Relaxed structures from a DFT study of As on Al's site in GaAl7N8 (Cm)

They can include metastable forms and reference structures, such as a clean host or a free molecule. Learned potentials proposed many of the starting structures, and made any amorphous part.

A periodic cell (Al27AsGa4N32, charge +2), relaxed in r2SCAN:
64
Lattice="-5.0094 -6.2314 -5.3961 5.0094 -6.2314 5.3961 -5.0098 -6.2314 5.3975" pbc="T T T"
Al -5.026 -7.833 -2.719
Al -2.505 -9.386 -1.771
N -4.383 -9.344 -1.837
N -4.36 -6.23 -1.799
As -2.518 -6.23 -1.793
N -1.963 -6.229 -0.053
N -6.909 -12.462 0.002
N -6.971 -9.355 0.013
Ga -5.018 -9.349 0.003
N -1.901 -9.35 0.004
N -1.901 -3.11 0.004
Al -7.531 -10.92 0.86
N -4.401 -10.936 0.928
Al -2.503 -10.909 0.907
N 0.614 -10.876 0.925
N -4.391 -7.756 0.92
Al -2.515 -7.837 0.924
N 0.609 -7.823 0.923
Al -2.515 -4.623 0.925
N 0.609 -4.638 0.923
N 0.615 -1.584 0.925
N -6.922 -13.96 2.738
Al -4.95 -14.018 2.706
N -1.895 -14.016 2.713
N -6.924 -10.964 2.738
Al -4.951 -10.905 2.706
N -1.896 -10.906 2.713
Al -0.018 -10.859 2.677
Al -5.004 -7.786 2.706
N -1.896 -7.787 2.693
Al 0.005 -7.781 2.705
N -1.896 -4.673 2.694
Al 0.005 -4.679 2.705
N -4.421 -15.575 3.598
Al -2.511 -15.583 3.599
N -4.387 -12.462 3.562
Al -2.492 -12.461 3.6
N -4.421 -9.348 3.598
Al -2.512 -9.34 3.598
N 0.626 -9.347 3.559
Al 2.504 -9.304 3.625
N -4.385 -6.23 3.557
Al -2.492 -6.23 3.59
N 0.596 -6.23 3.598
Al 2.498 -6.23 3.587
Al -5.004 -15.579 5.399
Ga -4.95 -12.462 5.403
N -1.901 -12.462 5.394
Al -5.004 -9.344 5.399
N -1.962 -9.336 5.409
Ga -0.009 -9.343 5.399
Al 0.011 -6.23 5.394
N 3.042 -6.23 5.391
Ga 4.991 -6.23 5.386
Al -0.016 -12.462 5.452
Al -2.503 -14.021 6.304
Al -2.503 -10.902 6.304
N 0.619 -10.937 6.315
Al -2.521 -7.772 6.257
N 0.608 -7.756 6.324
Al 2.507 -7.782 6.304
N -1.895 -14.028 8.094
N -1.894 -10.894 8.094
Al 0.006 -10.906 8.102

A periodic cell (Al27AsGa4N32), relaxed in r2SCAN:
64
Lattice="-5.0094 -6.2314 -5.3961 5.0094 -6.2314 5.3961 -5.0098 -6.2314 5.3975" pbc="T T T"
Ga -5.007 -6.232 -5.389
Al -5.127 -7.809 -2.714
N -4.372 -9.317 -1.86
Al -7.54 -9.389 -1.812
Al -2.471 -9.34 -1.808
As -2.486 -6.235 -1.848
Al -2.472 -3.126 -1.809
N -6.964 -9.348 -0.007
Ga -5.01 -9.325 -0.022
N -1.898 -9.332 -0.023
N -1.842 -6.232 -0.031
N -1.898 -3.132 -0.024
Al -7.495 -10.911 0.89
N -4.401 -10.929 0.869
Al -2.524 -10.886 0.857
N 0.628 -10.883 0.943
Al -2.488 -7.796 0.895
N 0.597 -7.847 0.923
N -4.385 -7.738 0.908
Al -2.488 -4.668 0.895
N 0.597 -4.618 0.923
N 0.629 -1.582 0.944
N -2.006 -14.134 2.628
N -2.006 -10.792 2.627
N -6.761 -14.029 2.68
Al -4.849 -14.013 2.694
N -6.764 -10.899 2.679
Al -4.851 -10.915 2.694
Al -0.118 -10.886 2.682
Al -5.006 -7.784 2.694
N -1.892 -7.768 2.69
Al 0.006 -7.798 2.696
N -1.892 -4.696 2.689
Al 0.006 -4.666 2.696
N -4.248 -12.464 3.545
N 0.637 -9.377 3.536
N -4.415 -15.61 3.605
Al -2.236 -12.463 3.593
N -0.192 -12.463 3.604
N -4.416 -9.318 3.605
Al -2.531 -9.307 3.584
N -4.389 -6.232 3.56
Al -2.494 -6.232 3.589
N 0.602 -6.232 3.577
Al 2.506 -6.232 3.579
Al -5.004 -15.594 5.397
Ga -4.875 -12.464 5.358
Al -0.121 -12.464 5.429
Ga -0.001 -9.371 5.374
Al -5.004 -9.333 5.397
N -1.955 -9.348 5.39
N -1.902 -6.232 5.39
Al 0.006 -6.232 5.374
N 3.059 -6.232 5.384
N -2.013 -12.464 5.526
Al -2.533 -14.04 6.325
N 0.624 -10.958 6.304
Al -2.533 -10.888 6.325
Al -2.484 -7.785 6.287
N 0.609 -7.767 6.265
Al 2.486 -7.811 6.253
N -1.895 -14.034 8.104
N -1.895 -10.893 8.104
Al 0.004 -10.913 8.09

A periodic cell (Al27AsGa4N32, charge -2), relaxed in r2SCAN:
64
Lattice="-5.0094 -6.2314 -5.3961 5.0094 -6.2314 5.3961 -5.0098 -6.2314 5.3975" pbc="T T T"
Ga -4.998 -6.227 -5.372
Al -5.117 -7.828 -2.671
N -4.443 -9.383 -1.849
Al -2.528 -9.263 -1.761
Al -2.459 -3.112 -1.84
As -2.733 -6.691 -1.602
N -6.989 -9.306 -0.059
N -1.94 -12.464 0.002
N -6.918 -12.447 -0.007
N -1.871 -9.369 0.011
Ga -5.048 -9.349 0.006
N -1.897 -3.12 -0.017
Al 0.009 -3.103 0.015
N -1.821 -6.228 0.129
Al -7.479 -10.867 0.928
N -4.361 -10.941 0.865
Al -2.502 -10.893 0.882
N 0.63 -10.879 0.944
Al -2.531 -7.807 0.854
N 0.604 -7.841 0.929
Al -2.493 -4.667 0.891
N 0.603 -4.615 0.94
N -4.443 -7.765 0.965
N 0.63 -1.579 0.972
N -6.688 -10.553 2.5
N -6.709 -14.172 2.584
N -2 -14.108 2.627
N -1.971 -10.798 2.646
Al -4.874 -14.003 2.685
Al -4.938 -10.866 2.683
Al -0.063 -10.891 2.7
Al -5.047 -7.798 2.737
N -1.907 -7.779 2.694
Al -0.012 -7.801 2.695
N -1.917 -4.69 2.691
Al -0.027 -4.693 2.697
N -4.275 -12.439 3.54
N -4.404 -15.599 3.606
Al -2.533 -15.604 3.57
N -0.176 -12.459 3.633
Al -2.26 -12.445 3.601
N 0.63 -9.361 3.551
N -4.382 -9.298 3.649
Al -2.52 -9.312 3.59
N -4.398 -6.224 3.572
Al -2.505 -6.236 3.586
N 0.575 -6.239 3.589
Al 2.481 -6.191 3.604
Al -4.994 -15.591 5.401
Ga -4.91 -12.452 5.358
Ga -0.004 -9.363 5.382
N -1.95 -9.349 5.388
Al -0.003 -6.225 5.39
Al -0.133 -12.483 5.464
N -2.022 -12.447 5.532
Al -2.529 -14.035 6.346
N 0.608 -10.957 6.319
Al -2.47 -7.775 6.299
N 0.63 -7.761 6.259
Al 2.496 -7.804 6.252
Al -2.533 -10.87 6.354
N -1.924 -13.945 8.136
N -1.921 -10.872 8.139
Al -0.026 -10.895 8.113

A periodic cell (Al27AsGa4N32, charge -4), relaxed in r2SCAN:
64
Lattice="-5.0094 -6.2314 -5.3961 5.0094 -6.2314 5.3961 -5.0098 -6.2314 5.3975" pbc="T T T"
Al -5.056 -7.845 -2.699
N -4.408 -9.385 -1.826
Al -2.517 -9.361 -1.77
N -5.042 -6.312 -1.749
N -7.005 -9.294 -0.173
N -1.956 -12.465 0.014
Ga -5.085 -9.392 0.027
N -1.915 -9.378 0.018
N -1.902 -3.129 -0.018
N -1.818 -6.315 0.357
Al -7.505 -10.901 0.843
N -4.358 -10.981 0.88
Al -2.496 -10.914 0.934
N 0.588 -10.875 0.873
Al -2.506 -7.836 0.945
Al -2.487 -4.733 0.858
N 0.612 -1.596 0.92
N 0.636 -7.887 0.952
N -4.419 -7.816 0.957
N 0.615 -4.634 0.951
N -6.627 -10.037 2.226
N -6.853 -14.264 2.642
N -1.939 -14.112 2.593
Al -5.024 -13.955 2.718
Al -5.032 -10.972 2.693
Al 0.067 -10.97 2.711
N -1.886 -10.859 2.679
Al -5.08 -7.877 2.722
Al -0.024 -7.816 2.695
N -1.935 -4.662 2.687
Al -0.05 -4.684 2.696
N -1.909 -7.869 2.75
As -7.185 -12.017 2.978
Al -2.572 -15.576 3.506
N -4.4 -6.265 3.53
Al -2.503 -6.261 3.515
N -4.447 -15.594 3.578
N -4.167 -12.504 3.61
Al -2.197 -12.502 3.635
Al -2.515 -9.392 3.628
N 0.62 -9.357 3.57
Al 2.514 -9.276 3.575
N 0.558 -6.236 3.587
Al 2.453 -6.167 3.632
N -4.383 -9.376 3.65
N -1.906 -6.244 5.263
Al -5.017 -15.581 5.383
Ga -4.995 -12.501 5.379
Al -4.997 -9.369 5.406
N -1.962 -9.368 5.417
Ga -0.029 -9.373 5.403
Ga -5.008 -6.246 5.382
Al -0.032 -6.241 5.39
Al -0.046 -12.511 5.453
N -1.941 -12.48 5.556
N 0.611 -10.96 6.321
N 0.598 -7.765 6.287
Al 2.48 -7.811 6.263
Al -2.491 -7.725 6.346
Al -2.493 -14.09 6.368
Al -2.52 -10.911 6.355
N -1.913 -10.91 8.143
Al -0.024 -10.918 8.099
N -1.936 -13.854 8.179

A periodic cell (Al27AsGa4N32, charge -3, atomic moments summing to 0.6 μB), relaxed in r2SCAN:
64
Lattice="-5.0094 -6.2314 -5.3961 5.0094 -6.2314 5.3961 -5.0098 -6.2314 5.3975" pbc="T T T"
Ga -5.006 -6.236 -5.379
Al -5.024 -7.806 -2.655
As -2.883 -6.758 -1.986
Al -7.519 -9.36 -1.798
N -4.461 -9.431 -1.832
Al -2.543 -9.264 -1.783
Al -2.464 -3.112 -1.818
N -1.944 -12.452 0.004
Ga -5.057 -9.361 0.014
N -6.993 -9.322 -0.025
N -1.89 -9.341 -0.001
N -1.909 -3.124 -0.002
Al -0.009 -3.134 0
N -1.809 -6.203 0.275
N -4.366 -10.951 0.873
Al -2.51 -10.879 0.874
N 0.605 -10.877 0.937
N 0.61 -7.853 0.94
Al -2.518 -7.767 0.863
Al -2.502 -4.674 0.919
N 0.612 -4.619 0.943
N 0.585 -1.614 0.909
Al -7.499 -10.907 0.97
N -4.432 -7.767 0.953
N -6.637 -14.303 2.507
N -6.678 -10.529 2.516
N -1.958 -14.099 2.648
N -1.983 -10.798 2.635
Al -4.85 -14.02 2.684
Al -4.938 -10.882 2.692
Al -0.075 -10.88 2.699
Al -5.044 -7.807 2.731
N -1.913 -7.794 2.719
Al -0.024 -7.806 2.695
N -1.928 -4.673 2.73
Al -0.046 -4.71 2.69
N -4.381 -15.604 3.624
N -4.276 -12.451 3.553
Al -2.248 -12.446 3.618
N 0.628 -9.359 3.556
N -4.385 -9.312 3.639
Al -2.528 -9.322 3.595
N 0.568 -6.254 3.59
N -4.4 -6.228 3.567
Al -2.505 -6.235 3.591
Al 2.473 -6.199 3.61
N -0.197 -12.411 3.668
Al -5.003 -15.581 5.4
Ga -4.972 -12.461 5.371
N -1.956 -9.364 5.376
Ga -0.012 -9.354 5.396
N -1.908 -6.227 5.392
Al -0.004 -6.235 5.394
Al -0.112 -12.465 5.48
N -2.013 -12.458 5.552
N 0.596 -10.937 6.344
Al -2.506 -7.78 6.308
N 0.664 -7.758 6.257
Al 2.527 -7.799 6.272
Al -2.529 -14.043 6.358
Al -2.531 -10.878 6.36
N -1.922 -13.949 8.149
Al -0.029 -10.887 8.127
N -1.925 -10.892 8.15

A periodic cell (Al27AsGa4N32, charge -1, atomic moments summing to 0.6 μB), relaxed in r2SCAN:
64
Lattice="-5.0094 -6.2314 -5.3961 5.0094 -6.2314 5.3961 -5.0098 -6.2314 5.3975" pbc="T T T"
Al -5.121 -7.808 -2.69
N -4.406 -9.343 -1.85
Al -2.499 -9.325 -1.786
Al -2.473 -3.126 -1.822
As -2.637 -6.555 -1.663
N -6.919 -12.453 0.001
N -1.95 -12.46 0
Ga 0.002 -12.457 0.018
N -6.977 -9.326 -0.025
Ga -5.03 -9.334 -0.003
N -1.894 -9.345 -0.003
N -1.901 -3.123 -0.012
Al 0.003 -3.1 0.01
N -1.822 -6.238 0.087
Al -7.495 -10.887 0.924
N -4.393 -10.93 0.879
Al -2.524 -10.887 0.877
N 0.616 -10.874 0.94
Al -2.511 -7.805 0.903
N 0.6 -7.84 0.933
N -4.415 -7.747 0.939
Al -2.489 -4.666 0.901
N 0.602 -4.611 0.939
N 0.627 -1.577 0.961
N -6.731 -14.131 2.631
N -2.001 -14.11 2.636
N -1.991 -10.789 2.639
N -6.77 -10.731 2.599
Al -4.863 -14.008 2.693
Al -4.943 -10.892 2.696
Al -0.096 -10.869 2.688
Al -5.03 -7.784 2.72
N -1.904 -7.773 2.708
Al -0.006 -7.792 2.703
N -1.906 -4.686 2.7
Al -0.012 -4.674 2.703
N -4.272 -12.446 3.545
N -4.41 -15.603 3.609
Al -2.532 -15.605 3.587
Al -2.261 -12.444 3.596
N -0.166 -12.441 3.613
N 0.625 -9.356 3.551
N -4.411 -9.308 3.627
Al -2.537 -9.311 3.594
N -4.394 -6.226 3.571
Al -2.502 -6.229 3.598
N 0.586 -6.229 3.589
Al 2.491 -6.217 3.596
Al -5.004 -15.586 5.401
Ga -4.89 -12.453 5.366
Al -0.125 -12.467 5.446
Ga -0.005 -9.362 5.382
N -1.957 -9.349 5.393
Al -0.004 -6.224 5.389
N -2.016 -12.455 5.523
Al -2.532 -14.035 6.338
N 0.616 -10.953 6.314
Al -2.532 -10.88 6.341
Al -2.478 -7.78 6.296
N 0.618 -7.76 6.268
Al 2.489 -7.804 6.258
N -1.912 -13.991 8.123
N -1.907 -10.893 8.123
Al -0.009 -10.904 8.104

A periodic cell (Al27AsGa4N32, charge +2), relaxed in r2SCAN:
64
Lattice="-5.0094 -6.2314 -5.3961 5.0094 -6.2314 5.3961 -5.0098 -6.2314 5.3975" pbc="T T T"
Al -5.015 -7.793 -2.69
Al -2.484 -9.357 -1.8
N -4.385 -9.345 -1.838
Al -2.532 -6.277 -1.786
N -4.416 -6.231 -1.803
Al -4.946 -12.461 0.004
N -1.961 -12.458 0.009
N -6.93 -12.405 0.038
N -6.971 -9.395 0.03
N -1.897 -9.352 0.013
Ga -4.948 -9.341 -0.001
Al -5.004 -6.229 0.007
N -1.956 -6.224 -0.011
Ga 0.001 -6.223 0.003
N -1.901 -3.122 -0.007
Ga -0.028 -0.044 -0.026
As -7.52 -10.902 0.907
N -4.395 -10.936 0.923
Al -2.501 -10.9 0.911
N 0.665 -10.876 0.922
N -4.393 -7.753 0.925
Al -2.494 -7.785 0.912
N 0.617 -7.826 0.926
Al -2.505 -4.669 0.901
N 0.622 -4.64 0.925
N 0.611 -1.588 0.927
N -6.922 -10.907 2.639
N -6.905 -14.018 2.705
Al -5.005 -14.019 2.701
N -1.902 -14.034 2.716
Al -4.951 -10.904 2.702
N -1.896 -10.9 2.698
Al -0.015 -10.905 2.75
Al -5.006 -7.788 2.702
N -1.899 -7.783 2.717
Al -0.001 -7.787 2.707
N -1.894 -4.668 2.701
Al 0.009 -4.673 2.698
N -4.416 -15.582 3.602
Al -2.53 -15.588 3.55
N -4.393 -12.461 3.556
Al -2.494 -12.466 3.597
N -4.426 -9.348 3.598
Al -2.517 -9.342 3.594
N 0.628 -9.349 3.551
Al 2.505 -9.301 3.616
N -4.386 -6.226 3.562
Al -2.506 -6.22 3.55
N 0.586 -6.232 3.603
Al 2.495 -6.221 3.592
Al -5.022 -15.537 5.377
N -1.901 -12.474 5.394
Al -5.003 -9.357 5.402
Ga -0.004 -9.35 5.399
N -1.959 -9.333 5.39
Al -2.515 -13.977 6.332
Al -2.497 -10.908 6.299
N 0.614 -10.938 6.32
Al -2.521 -7.825 6.334
N 0.61 -7.756 6.318
Al 2.507 -7.801 6.308
N -1.896 -14.013 8.102
N -1.901 -10.909 8.097
Al -0.008 -10.905 8.092

A periodic cell (Al27AsGa4N32), relaxed in r2SCAN:
64
Lattice="-5.0094 -6.2314 -5.3961 5.0094 -6.2314 5.3961 -5.0098 -6.2314 5.3975" pbc="T T T"
Al -5.012 -7.77 -2.703
N -4.411 -9.339 -1.872
Al -7.521 -9.357 -1.803
Al -2.527 -9.325 -1.838
N -4.413 -6.207 -1.809
Al -2.504 -6.232 -1.796
Al -2.474 -3.108 -1.791
N -2.025 -9.219 -0.069
Al -4.846 -12.453 0.004
N -6.87 -9.375 0.01
Ga -4.884 -9.367 0.01
Al -0.135 -9.309 -0.023
N -1.962 -6.201 0.003
Ga -0.009 -6.232 0.007
N -1.9 -3.132 0.01
Al 0.005 -3.107 0.008
As -7.509 -10.949 0.92
N -4.266 -10.932 0.921
Al -2.25 -10.888 0.907
N -0.219 -10.863 0.914
N 0.614 -7.846 0.908
N -4.42 -7.732 0.937
Al -2.54 -7.749 0.907
Al -2.517 -4.664 0.911
N 0.616 -4.64 0.915
N 0.623 -1.56 0.913
N -6.915 -13.996 2.685
Al -5.017 -14.028 2.706
N -1.903 -14.028 2.716
N -6.782 -10.904 2.713
Al -4.866 -10.904 2.689
Al -0.128 -10.9 2.734
Al -5.015 -7.773 2.71
N -1.902 -7.794 2.703
Al 0.001 -7.812 2.689
N -1.906 -4.669 2.701
Al -0.006 -4.672 2.689
N -2.017 -10.901 2.842
N 0.635 -9.37 3.547
N -4.416 -15.581 3.619
N -4.402 -12.492 3.576
Al -2.524 -12.485 3.633
N -4.431 -9.315 3.613
Al -2.544 -9.324 3.628
N -4.37 -6.224 3.581
Al -2.47 -6.229 3.587
N 0.584 -6.238 3.554
Al 2.473 -6.243 3.561
N 2.945 -6.326 5.341
N -1.909 -12.488 5.42
Al -0.005 -12.457 5.398
Ga -0.007 -9.351 5.392
N -1.957 -9.332 5.415
Ga 4.903 -6.252 5.377
N -1.76 -6.243 5.383
Al -2.502 -14.034 6.313
Al -2.501 -10.911 6.301
N 0.601 -10.935 6.327
Al -2.489 -7.778 6.304
N 0.609 -7.79 6.336
Al 2.486 -7.823 6.31
N -1.902 -14.029 8.089
N -1.901 -10.904 8.1
Al -0.001 -10.905 8.114

A periodic cell (Al27AsGa4N32, charge -2), relaxed in r2SCAN:
64
Lattice="-5.0094 -6.2314 -5.3961 5.0094 -6.2314 5.3961 -5.0098 -6.2314 5.3975" pbc="T T T"
Al -5.043 -7.798 -2.689
N -4.364 -9.357 -1.891
Al -2.545 -6.242 -1.868
Al -2.5 -9.337 -1.817
N -4.474 -6.249 -1.755
Al -2.467 -3.116 -1.813
N -6.771 -8.995 -0.211
N -1.979 -9.237 -0.052
Al -4.881 -12.443 -0.009
Ga -4.974 -9.332 -0.005
Al -0.065 -9.332 -0.012
N -1.975 -6.219 -0.015
Ga -0.028 -6.244 -0.014
N -1.917 -3.125 -0.003
Al -0.017 -3.13 -0.001
N -4.283 -10.917 0.911
Al -2.266 -10.883 0.907
N -0.184 -10.886 0.928
Al -2.523 -7.758 0.9
N 0.617 -7.837 0.911
Al -2.518 -4.673 0.889
N 0.595 -4.651 0.909
N 0.572 -1.617 0.913
N -4.378 -7.722 0.969
As -7.713 -11.344 1.169
N -1.917 -13.982 2.629
N -6.874 -14.045 2.717
Al -4.998 -14.032 2.704
Al -4.878 -10.9 2.692
Al -5.005 -7.779 2.711
N -1.888 -7.793 2.693
Al 0.006 -7.813 2.684
N -1.903 -4.657 2.681
Al -0.006 -4.668 2.687
N -2.012 -10.883 2.836
Al -0.123 -10.935 2.754
N -6.734 -10.904 2.874
N 0.629 -9.379 3.549
N 0.601 -6.239 3.54
Al 2.482 -6.239 3.541
N -4.401 -15.585 3.609
Al -2.483 -15.539 3.588
N -4.374 -12.496 3.572
Al -2.498 -12.484 3.642
N -4.411 -9.311 3.62
Al -2.531 -9.306 3.646
N -4.365 -6.226 3.59
Al -2.455 -6.217 3.589
N -1.729 -6.355 5.302
N 2.952 -6.304 5.317
Al -0.034 -12.475 5.433
N -1.925 -12.389 5.444
N -1.978 -9.301 5.441
Ga -0.033 -9.341 5.404
Ga 4.908 -6.285 5.392
Al -2.482 -14.01 6.267
Al -2.519 -10.866 6.314
N 0.601 -10.929 6.33
N 0.616 -7.779 6.323
Al 2.483 -7.806 6.274
Al -2.531 -7.701 6.352
N -1.895 -14.021 8.08
N -1.885 -10.906 8.103
Al 0.014 -10.903 8.118

A periodic cell (Al27AsGa4N32, charge -4), relaxed in r2SCAN:
64
Lattice="-5.0094 -6.2314 -5.3961 5.0094 -6.2314 5.3961 -5.0098 -6.2314 5.3975" pbc="T T T"
Al -5.038 -7.792 -2.674
N -4.354 -9.361 -1.906
Al -2.499 -9.307 -1.85
Al -2.569 -6.168 -1.878
Al -2.532 -3.16 -1.871
N -4.517 -6.296 -1.685
N -6.738 -8.962 -0.273
N -1.989 -9.225 -0.09
Ga -4.97 -9.358 -0.008
Al -0.079 -9.304 -0.02
N -1.991 -6.219 -0.007
Ga -0.04 -6.229 -0.02
N -1.922 -3.102 -0.001
Al -0.016 -3.102 -0.012
N -4.263 -10.932 0.907
Al -2.229 -10.888 0.9
N -0.223 -10.87 0.864
Al -2.539 -7.763 0.872
N 0.593 -7.82 0.923
Al -2.52 -4.656 0.872
N 0.578 -4.635 0.905
N 0.598 -1.58 0.926
N -4.387 -7.744 0.977
As -7.903 -10.915 1.493
N -1.9 -13.984 2.613
N -1.904 -7.809 2.614
N -6.887 -13.987 2.697
Al -4.996 -13.987 2.719
Al -4.794 -10.9 2.718
Al 0.04 -10.897 2.737
Al -4.994 -7.799 2.72
Al -0.028 -7.772 2.72
N -1.909 -4.659 2.666
Al -0.012 -4.661 2.682
N -1.948 -10.887 2.838
N -6.56 -10.905 3.075
N 0.642 -6.197 3.514
Al 2.501 -6.242 3.54
N -4.407 -15.567 3.603
Al -2.482 -15.537 3.562
N -4.298 -12.506 3.604
N -4.336 -9.286 3.637
N -4.366 -6.222 3.562
Al -2.447 -6.249 3.576
Al -2.426 -12.486 3.66
Al -2.461 -9.299 3.654
N 0.542 -9.275 3.67
N -1.646 -6.592 5.124
N 2.974 -6.311 5.307
Ga 4.956 -6.262 5.373
Al 0.084 -6.234 5.37
Al -0.062 -12.491 5.472
N -1.944 -12.417 5.491
N -2.006 -9.351 5.483
Ga -0.078 -9.289 5.465
Al -2.503 -14.088 6.293
Al -2.538 -10.89 6.333
N 0.598 -10.925 6.337
Al 2.491 -7.796 6.267
Al -2.497 -7.661 6.294
N 0.643 -7.756 6.375
N -1.878 -14.027 8.091
N -1.874 -10.893 8.109
Al 0.019 -10.894 8.116

A periodic cell (Al27AsGa4N32, charge -3, atomic moments summing to 0.6 μB), relaxed in r2SCAN:
64
Lattice="-5.0094 -6.2314 -5.3961 5.0094 -6.2314 5.3961 -5.0098 -6.2314 5.3975" pbc="T T T"
Al -5.044 -7.806 -2.683
N -4.364 -9.372 -1.905
Al -2.559 -6.222 -1.851
Al -2.506 -9.33 -1.842
Al -2.49 -3.133 -1.813
N -4.501 -6.287 -1.714
N -6.758 -8.996 -0.254
N -1.995 -9.241 -0.077
Ga -4.974 -9.36 -0.013
Al -0.083 -9.326 -0.027
N -1.984 -6.234 0.001
Ga -0.035 -6.248 -0.017
N -1.918 -3.115 0.014
Al -0.014 -3.12 -0.001
N -4.283 -10.936 0.913
Al -2.258 -10.899 0.894
N -0.22 -10.893 0.869
Al -2.537 -7.774 0.892
N 0.599 -7.844 0.909
Al -2.522 -4.675 0.882
N 0.583 -4.652 0.904
N 0.585 -1.597 0.921
N -4.39 -7.748 0.97
As -7.88 -11.045 1.458
N -1.913 -13.989 2.618
N -6.888 -14.017 2.702
Al -5.003 -14.014 2.704
Al -4.836 -10.911 2.714
Al -0.033 -10.939 2.723
Al -5.004 -7.804 2.711
N -1.895 -7.815 2.655
Al -0.01 -7.81 2.693
N -1.912 -4.668 2.67
Al -0.016 -4.679 2.682
N -1.97 -10.897 2.828
N -6.635 -10.912 3.044
Al 2.481 -6.25 3.534
N 0.61 -6.233 3.526
N -4.41 -15.582 3.597
Al -2.488 -15.547 3.563
N -4.335 -12.513 3.588
Al -2.462 -12.493 3.648
N -4.373 -9.307 3.631
Al -2.497 -9.316 3.644
N 0.594 -9.347 3.604
N -4.378 -6.236 3.561
Al -2.463 -6.242 3.581
N -1.724 -6.455 5.211
N 2.953 -6.32 5.303
Ga -0.055 -9.332 5.428
Ga 4.923 -6.291 5.365
Al 0.071 -6.227 5.378
Al -0.054 -12.496 5.454
N -1.94 -12.415 5.468
N -1.992 -9.33 5.456
Al -2.5 -14.069 6.275
Al -2.532 -10.884 6.318
N 0.595 -10.939 6.33
N 0.617 -7.776 6.339
Al 2.476 -7.803 6.271
Al -2.517 -7.673 6.314
N -1.892 -14.039 8.082
N -1.887 -10.909 8.1
Al 0.009 -10.907 8.112

A periodic cell (Al27AsGa4N32, charge -1, atomic moments summing to 0.6 μB), relaxed in r2SCAN:
64
Lattice="-5.0094 -6.2314 -5.3961 5.0094 -6.2314 5.3961 -5.0098 -6.2314 5.3975" pbc="T T T"
Al -5.021 -7.774 -2.702
N -4.393 -9.338 -1.88
Al -2.519 -9.325 -1.829
N -4.438 -6.218 -1.787
Al -2.519 -6.235 -1.817
Al -2.466 -3.102 -1.803
N -6.855 -9.196 -0.092
N -1.998 -9.219 -0.068
Al -4.858 -12.441 -0.007
Ga -4.965 -9.347 0.002
Al -0.097 -9.301 -0.028
N -1.965 -6.204 -0.002
Ga -0.015 -6.229 -0.005
N -1.904 -3.12 0.003
Al -0.002 -3.113 0
N -4.276 -10.915 0.911
Al -2.257 -10.872 0.899
N -0.188 -10.856 0.909
Al -2.534 -7.751 0.9
N 0.615 -7.827 0.906
N -4.402 -7.722 0.944
Al -2.514 -4.66 0.9
N 0.61 -4.637 0.91
N 0.6 -1.583 0.908
As -7.634 -11.226 1.086
N -6.898 -14.012 2.695
Al -5.008 -14.021 2.7
N -1.903 -14.001 2.675
Al -4.869 -10.895 2.686
Al -0.121 -10.908 2.735
Al -5.008 -7.769 2.705
N -1.894 -7.787 2.694
Al 0.006 -7.805 2.681
N -1.902 -4.655 2.688
Al -0.005 -4.661 2.686
N -6.754 -10.902 2.805
N -2.01 -10.885 2.83
N 0.636 -9.368 3.543
N 0.595 -6.231 3.543
Al 2.48 -6.234 3.548
N -4.413 -15.573 3.604
Al -2.499 -15.559 3.598
N -4.384 -12.486 3.571
Al -2.508 -12.476 3.631
N -4.418 -9.306 3.612
Al -2.534 -9.309 3.631
N -4.364 -6.217 3.582
Al -2.459 -6.216 3.584
N -1.736 -6.315 5.336
N 2.953 -6.304 5.329
Al -0.013 -12.454 5.412
N -1.91 -12.437 5.424
N -1.96 -9.322 5.421
Ga -0.011 -9.338 5.394
Ga 4.909 -6.259 5.38
Al -2.491 -14.023 6.284
Al -2.506 -10.89 6.303
N 0.605 -10.923 6.325
Al -2.507 -7.754 6.319
N 0.619 -7.776 6.326
Al 2.491 -7.805 6.295
N -1.895 -14.017 8.083
N -1.893 -10.898 8.098
Al 0.008 -10.895 8.112

A periodic cell (Al27AsGa4N32, charge +1, atomic moments summing to 0.7 μB), relaxed in r2SCAN:
64
Lattice="-5.0094 -6.2314 -5.3961 5.0094 -6.2314 5.3961 -5.0098 -6.2314 5.3975" pbc="T T T"
Al -5.007 -7.79 -2.695
Al -2.487 -9.354 -1.812
N -4.383 -9.348 -1.846
Al -2.525 -6.26 -1.775
N -4.418 -6.23 -1.8
N -1.964 -12.459 0
N -1.914 -9.355 -0.005
N -6.966 -9.297 -0.02
Ga -4.978 -9.342 -0.009
Al -0.02 -9.314 -0.02
Al -5.005 -6.231 0.007
N -1.961 -6.237 0.008
Ga -0.007 -6.227 0
N -1.897 -3.109 0.019
Ga -0.019 -0.026 -0.02
As -7.484 -10.921 0.907
N -4.419 -10.948 0.921
Al -2.511 -10.903 0.904
N 0.592 -10.859 0.925
N -4.397 -7.758 0.923
Al -2.504 -7.802 0.9
N 0.614 -7.824 0.92
Al -2.499 -4.67 0.905
N 0.616 -4.641 0.922
N 0.618 -1.587 0.923
N -6.908 -14.013 2.698
Al -5.006 -14.017 2.698
N -1.893 -14.02 2.706
Al -4.965 -10.904 2.72
N -1.907 -10.906 2.694
Al -0.019 -10.901 2.737
Al -5.006 -7.792 2.7
N -1.895 -7.813 2.68
Al 0.001 -7.792 2.698
N -1.897 -4.674 2.706
Al 0.006 -4.676 2.698
N -6.89 -10.893 2.789
Al -2.495 -6.256 3.539
N -4.419 -15.58 3.596
Al -2.526 -15.574 3.551
N -4.383 -12.469 3.56
Al -2.489 -12.467 3.601
N -4.411 -9.341 3.602
Al -2.509 -9.349 3.592
N 0.626 -9.346 3.558
Al 2.511 -9.304 3.636
N -4.384 -6.231 3.554
N 0.606 -6.234 3.582
Al 2.504 -6.222 3.585
N -1.861 -6.352 5.323
N -1.9 -12.463 5.398
Al -5.002 -9.351 5.402
N -1.956 -9.371 5.389
Ga -0.004 -9.353 5.403
Al 0.052 -6.26 5.379
Al -2.515 -13.975 6.322
Al -2.502 -10.917 6.3
N 0.621 -10.942 6.319
Al -2.505 -7.84 6.305
N 0.628 -7.767 6.324
Al 2.516 -7.791 6.312
N -1.896 -14.015 8.101
N -1.895 -10.908 8.092
Al 0.001 -10.907 8.091
